Relaxed structures from a DFT study of the aqueous equilibrium [CdF2(H2O)4] ⇌ [CdF2(OH)(H2O)3]⁻ + H⁺

They can include metastable forms and fragments. Learned potentials proposed many of the starting structures.

A dissolved species (1 Cd, 2 F, 8 H and 4 O atoms, singlet), relaxed in B3LYP-D4 in a continuum of water:
15
pbc="F F F"
Cd 0.069 0.076 -0.066
F 0.86 1.658 1.144
F -0.721 -1.51 -1.272
O 1.219 1.003 -1.989
O 2.054 -1.246 0.398
O -1.885 1.428 -0.578
O -1.088 -0.838 1.869
H 0.835 0.672 -2.817
H 1.101 1.966 -2.03
H 1.878 -2.195 0.288
H 2.328 -1.151 1.324
H -2.61 0.866 -0.894
H -2.234 1.855 0.221
H -0.531 -0.803 2.663
H -1.275 -1.782 1.739

A dissolved species (1 Cd, 2 F, 6 H and 3 O atoms, singlet), relaxed in B3LYP-D4 in a continuum of water:
12
pbc="F F F"
Cd -0.616 -0.33 -0.313
F -1.209 0.969 -1.874
F -1.177 -2.17 0.567
O 0.939 -1.466 -1.745
O -1.944 0.877 1.277
O 1.258 0.528 0.819
H 2.058 0.517 0.268
H 1.514 -0.849 -2.226
H -1.694 0.66 2.19
H 1.137 1.459 1.071
H -1.812 1.836 1.204
H 1.546 -2.03 -1.239

A dissolved species (1 Cd, 2 F, 4 H and 2 O atoms, singlet), relaxed in B3LYP-D4 in a continuum of water:
9
pbc="F F F"
Cd 0.327 -0.831 0.62
F 1.527 -2.18 -0.425
F -0.409 -0.641 2.564
O -1.596 -0.593 -0.661
O 1.335 1.225 0.22
H -1.403 -0.49 -1.608
H -2.109 0.197 -0.419
H 0.746 1.972 0.421
H 1.582 1.341 -0.713

A dissolved species (1 Cd, 2 F, 8 H and 4 O atoms, singlet), relaxed in B3LYP-D4 in a continuum of water:
15
pbc="F F F"
Cd -0.362 -0.618 -0.343
F 0.197 -0.323 -2.447
F -1.557 -2.358 -0.002
O 1.688 -1.777 0.078
O -2.216 0.867 -0.612
O -0.369 0.142 1.901
O 1.186 1.372 -0.728
H -0.325 -0.596 2.531
H -2.117 1.405 -1.414
H 0.685 2.201 -0.68
H 2.403 -1.155 0.29
H -2.261 1.509 0.115
H 1.003 1.011 -1.629
H 0.423 0.674 2.084
H 1.622 -2.355 0.856

A dissolved species (1 Cd, 2 F, 6 H and 3 O atoms, singlet), relaxed in B3LYP-D4 in a continuum of water:
12
pbc="F F F"
Cd -0.044 -0.439 -0.562
F 1.044 0.502 -2.111
F -1.294 -2.074 -0.08
O 1.883 -1.751 0.014
O -1.982 0.886 -1.095
O 0.293 0.846 1.383
H 1.814 -2.112 0.913
H 2.692 -1.214 0.024
H -2.613 0.914 -0.357
H -1.746 1.814 -1.257
H 0.447 1.782 1.175
H -0.494 0.845 1.954

A dissolved species (1 Cd, 2 F, 8 H and 4 O atoms, singlet), relaxed in B3LYP-D4 in a continuum of water:
15
pbc="F F F"
Cd 0.442 -0.195 -0.624
F 0.721 -1.64 -2.175
F 1.943 1.409 -0.641
O -1.078 1.186 -1.851
O 0.207 1.438 1.308
O -1.536 -1.173 0.244
O 1.733 -1.441 0.959
H -0.803 2.117 -1.826
H -1.959 1.175 -1.444
H 0.951 1.797 0.768
H -0.536 2.041 1.151
H -1.563 -2.129 0.076
H -1.578 -1.089 1.21
H 1.581 -1.12 1.863
H 1.475 -2.377 0.981

A dissolved species with 12 outer waters (1 Cd, 2 F, 32 H and 16 O atoms, singlet), relaxed in B3LYP-D4 in a continuum of water:
51
pbc="F F F"
Cd -0.337 -0.489 0.099
F -0.196 -0.759 -2.108
F -1.492 -2.375 0.422
O 1.686 -1.641 0.296
O -2.107 1.046 -0.231
O -0.657 -0.167 2.439
O 1.056 1.451 0.049
H -0.589 -1.046 2.871
H -1.667 1.846 -0.602
H 0.638 2.084 -0.583
H 2.409 -1.027 0.032
H -2.454 1.312 0.663
H 1.933 1.176 -0.317
H 0.051 0.423 2.781
H 1.882 -1.941 1.218
O -0.558 2.884 -1.598
H -0.678 3.824 -1.797
H -0.766 2.378 -2.431
O -0.717 -2.88 2.843
H -1.341 -3.415 3.355
H -1.081 -2.812 1.916
O -1.123 3.717 2.833
H -1.197 4.115 3.713
H -0.303 3.169 2.866
O -2.819 1.573 2.322
H -2.176 0.866 2.547
H -2.324 2.399 2.537
O 1.018 1.969 2.707
H 1.891 2.134 3.092
H 1.157 1.872 1.731
O -1.208 1.16 -3.566
H -2.16 1.056 -3.354
H -0.788 0.409 -3.068
O -3.762 0.653 -2.423
H -4.43 1.354 -2.453
H -3.298 0.779 -1.564
O 2.005 -2.634 2.825
H 1.039 -2.8 2.944
H 2.225 -1.961 3.488
O 3.387 0.301 -0.705
H 3.561 0.055 -1.654
H 4.24 0.568 -0.33
O 3.698 -0.511 -3.253
H 2.941 -1.154 -3.31
H 3.491 0.182 -3.898
O 1.627 -2.247 -3.178
H 0.893 -1.701 -2.777
H 1.286 -2.55 -4.032
O -1.029 -4.198 -1.417
H -1.635 -4.928 -1.223
H -1.22 -3.52 -0.719

A dissolved species with 12 outer waters (1 Cd, 2 F, 30 H and 15 O atoms, singlet), relaxed in B3LYP-D4 in a continuum of water:
48
pbc="F F F"
Cd -0.782 -0.908 -0.283
F -1.746 0.344 -1.791
F -1.086 -3.013 0.171
O 0.863 -1.566 -1.832
O -2.312 -0.434 1.365
O 0.877 0.377 0.713
H 1.631 0.426 0.07
H 1.615 -0.937 -1.728
H -1.969 -0.808 2.218
H 0.558 1.312 0.822
H -2.436 0.536 1.51
H 1.179 -2.432 -1.474
O -0.129 2.878 0.718
H -0.236 2.911 -0.274
H 0.41 3.645 0.965
O -2.86 4.024 -2.436
H -3.29 3.309 -1.899
H -2.985 4.835 -1.921
O 2.827 -3.226 1.67
H 3.675 -2.846 1.392
H 2.352 -2.485 2.12
O 1.246 -3.932 -0.484
H 0.329 -3.686 -0.177
H 1.837 -3.701 0.273
O 2.704 0.398 -1.283
H 3.662 0.286 -1.199
H 2.557 1.196 -1.86
O -2.637 2.267 1.544
H -2.947 2.714 2.346
H -1.733 2.621 1.353
O 2.051 2.504 -2.837
H 2.502 3.33 -2.606
H 1.108 2.636 -2.561
O -3.78 1.875 -0.996
H -3.51 2.077 -0.075
H -3.081 1.248 -1.306
O -0.502 2.656 -1.929
H -0.926 1.756 -1.921
H -1.232 3.264 -2.192
O 1.396 -1.185 2.863
H 1.917 -0.718 3.534
H 1.262 -0.534 2.127
O -1.236 -1.589 3.57
H -0.269 -1.457 3.408
H -1.417 -1.138 4.408
O 1.467 -6.588 -1.123
H 1.39 -5.625 -0.909
H 1.688 -6.614 -2.065

A dissolved species with 12 outer waters (1 Cd, 2 F, 34 H and 17 O atoms, singlet), relaxed in B3LYP-D4 in a continuum of water:
54
pbc="F F F"
Cd -0.954 0.196 0.567
F -2.647 -0.979 1.463
F 0.732 1.682 0.196
O -0.894 1.039 2.771
O -1.298 -0.854 -1.504
O -2.536 1.818 -0.151
O -2.138 -3.513 1.66
O 0.849 -1.345 0.726
H -0.236 0.48 3.27
H -1.756 0.829 3.164
H -0.414 -1.076 -1.881
H -1.721 -0.201 -2.116
H -2.671 1.65 -1.113
H -3.38 1.565 0.3
H -2.398 -2.552 1.644
H -2.001 -3.705 0.705
H 0.672 -2.038 1.412
H 1.587 -0.801 1.1
O -4.562 0.764 1.34
H -3.921 0.006 1.43
H -5.32 0.406 0.854
O 2.529 0.518 1.77
H 3.44 0.564 1.386
H 1.965 1.116 1.224
O 1.293 -1.569 -1.945
H 1.614 -2.4 -2.325
H 1.277 -1.686 -0.964
O -0.23 2.79 -3.179
H 0.51 2.176 -2.965
H -0.355 3.29 -2.338
O -0.565 3.854 -0.591
H 0.018 3.132 -0.25
H -1.451 3.489 -0.407
O 4.495 1.51 -1.895
H 4.68 2.454 -2.018
H 3.513 1.421 -2.012
O 5.03 0.671 0.65
H 5.449 -0.199 0.569
H 4.872 0.969 -0.282
O -2.389 1.224 -2.838
H -1.624 1.815 -3.087
H -3.016 1.244 -3.575
O 1.018 -0.501 3.9
H 0.769 -1.398 3.594
H 1.689 -0.194 3.252
O 1.805 1.156 -2.146
H 1.434 1.358 -1.248
H 1.693 0.184 -2.229
O -1.914 -3.583 -1.137
H -1.782 -2.622 -1.296
H -1.133 -4.003 -1.53
O 0.249 -3.018 2.768
H 0.765 -3.829 2.894
H -0.639 -3.303 2.409

A dissolved species (1 Cd, 2 F, 3 H and 2 O atoms, charge -1, singlet), relaxed in B3LYP-D4 in a continuum of water:
8
pbc="F F F"
Cd 0.462 0.244 -0.624
F 2.322 -0.308 0.282
F 0.364 -0.989 -2.37
O -0.991 -1.139 0.691
O -0.452 2.158 -0.532
H -0.556 -1.966 0.956
H 0.075 2.704 0.07
H -1.225 -0.704 1.527

A dissolved species (1 Cd, 2 F, 1 H and 1 O atoms, charge -1, singlet), relaxed in B3LYP-D4 in a continuum of water:
5
pbc="F F F"
Cd -0.041 0.225 -0.319
F 0.596 0.599 -2.304
F -1.517 1.705 -0.033
O 0.717 -1.288 0.905
H 0.246 -1.241 1.751

A dissolved species (1 Cd, 2 F, 3 H and 2 O atoms, charge -1, singlet), relaxed in B3LYP-D4 in a continuum of water:
8
pbc="F F F"
Cd 0.432 -0.247 0.666
F 2.219 -0.783 -0.383
F 1.058 1.286 2.022
O -1.19 -1.541 1.122
O -0.499 1.255 -0.957
H -1.057 -2.36 0.623
H -1.143 0.802 -1.525
H 0.179 1.588 -1.568

A dissolved species (1 Cd, 2 F, 3 H and 2 O atoms, charge -1, singlet), relaxed in B3LYP-D4 in a continuum of water:
8
pbc="F F F"
Cd 0.697 0.002 -0.608
F -0.272 1.928 -0.237
F 0.459 -0.264 -2.691
O 2.093 -0.884 0.694
O -1.654 -0.324 0.098
H -1.588 0.654 0.172
H 1.979 -0.466 1.561
H -1.714 -0.645 1.012

A dissolved species (1 Cd, 2 F, 3 H and 2 O atoms, charge -1, singlet), relaxed in B3LYP-D4 in a continuum of water:
8
pbc="F F F"
Cd 0.467 0.625 -0.252
F -0.748 2.159 0.62
F 0.413 1.058 -2.346
O -1.177 -1.121 -0.356
O 2.115 -0.325 0.69
H 2.174 0.021 1.593
H -1.167 -1.658 0.454
H -2.077 -0.759 -0.402

A dissolved species with 12 outer waters (1 Cd, 2 F, 27 H and 14 O atoms, charge -1, singlet), relaxed in B3LYP-D4 in a continuum of water:
44
pbc="F F F"
Cd -0.181 -0.076 0.51
F 2.018 -0.478 -0.093
F 0.345 1.951 1.253
O -0.869 -2.092 -0.203
O -0.654 0.753 -1.696
H -0.258 -2.761 0.138
H -0.647 -0.047 -2.274
H 0.04 1.384 -2.023
O 3.284 1.629 -0.945
H 2.857 0.783 -0.64
H 4.074 1.366 -1.441
O 2.843 2.709 1.646
H 3.218 2.433 0.787
H 1.897 2.431 1.562
O 1.108 2.712 -2.287
H 1.928 2.401 -1.837
H 0.63 3.253 -1.616
O 0.257 -0.86 2.722
H -0.44 -1.503 3.004
H 1.093 -1.372 2.62
O -0.598 -1.751 -2.743
H -1.282 -2.201 -3.259
H -0.755 -1.991 -1.763
O -0.486 3.876 -0.298
H -0.178 3.175 0.337
H -1.362 3.55 -0.581
O 2.194 -1.829 -2.412
H 1.255 -1.89 -2.683
H 2.152 -1.348 -1.554
O -2.42 0.51 1.212
H -2.758 1.099 0.5
H -2.907 -0.341 1.132
O -3.091 -2.148 1.079
H -3.769 -2.694 0.656
H -2.241 -2.219 0.511
O -2.792 2.222 -0.939
H -2.11 1.663 -1.389
H -3.544 2.272 -1.548
O -1.832 -2.489 3.467
H -1.593 -3.42 3.591
H -2.375 -2.47 2.639
O 2.703 -1.92 1.986
H 2.532 -1.42 1.145
H 2.717 -2.854 1.728

A dissolved species with 12 outer waters (1 Cd, 2 F, 31 H and 16 O atoms, charge -1, singlet), relaxed in B3LYP-D4 in a continuum of water:
50
pbc="F F F"
Cd 0.209 -0.718 -0.23
F -0.057 0.378 -2.181
F 1.507 0.976 0.614
O 1.848 -2.015 -0.962
O 0.337 -1.733 2.009
O -1.422 -2.465 -0.812
O -1.777 0.194 0.709
H 2.356 -2.277 -0.174
H -0.574 -2.06 2.168
H 0.455 -0.938 2.59
H -1.866 -2.683 0.032
H -0.842 -3.232 -1.056
H -2.42 0.529 0.035
H -1.652 0.93 1.357
O 1.869 5.431 0.253
H 1.427 6.148 0.731
H 1.252 4.662 0.329
O -1.196 2.705 -1.832
H -0.719 1.85 -2.011
H -2.098 2.404 -1.612
O 0.198 3.258 0.453
H 0.744 2.43 0.497
H -0.345 3.137 -0.368
O -2.388 -2.221 1.802
H -3.164 -2.329 2.371
H -2.377 -1.276 1.512
O 3.386 1.581 -1.208
H 2.713 1.364 -0.523
H 3.417 0.777 -1.774
O 3.32 -0.776 -2.713
H 4.171 -1.235 -2.76
H 2.774 -1.293 -2.027
O 0.907 0.658 3.171
H 0.089 1.194 3.195
H 1.255 0.842 2.262
O 0.518 -4.144 -1.628
H 0.786 -4.865 -1.039
H 1.109 -3.351 -1.376
O -2.306 -0.798 -2.864
H -2.204 -1.533 -2.222
H -1.444 -0.32 -2.746
O -3.458 1.05 -1.257
H -4.417 0.974 -1.148
H -3.192 0.353 -1.916
O 2.813 -2.916 1.721
H 2.764 -3.883 1.748
H 1.894 -2.61 1.901
O -1.32 2.252 2.446
H -0.831 2.791 1.769
H -2.051 2.803 2.763
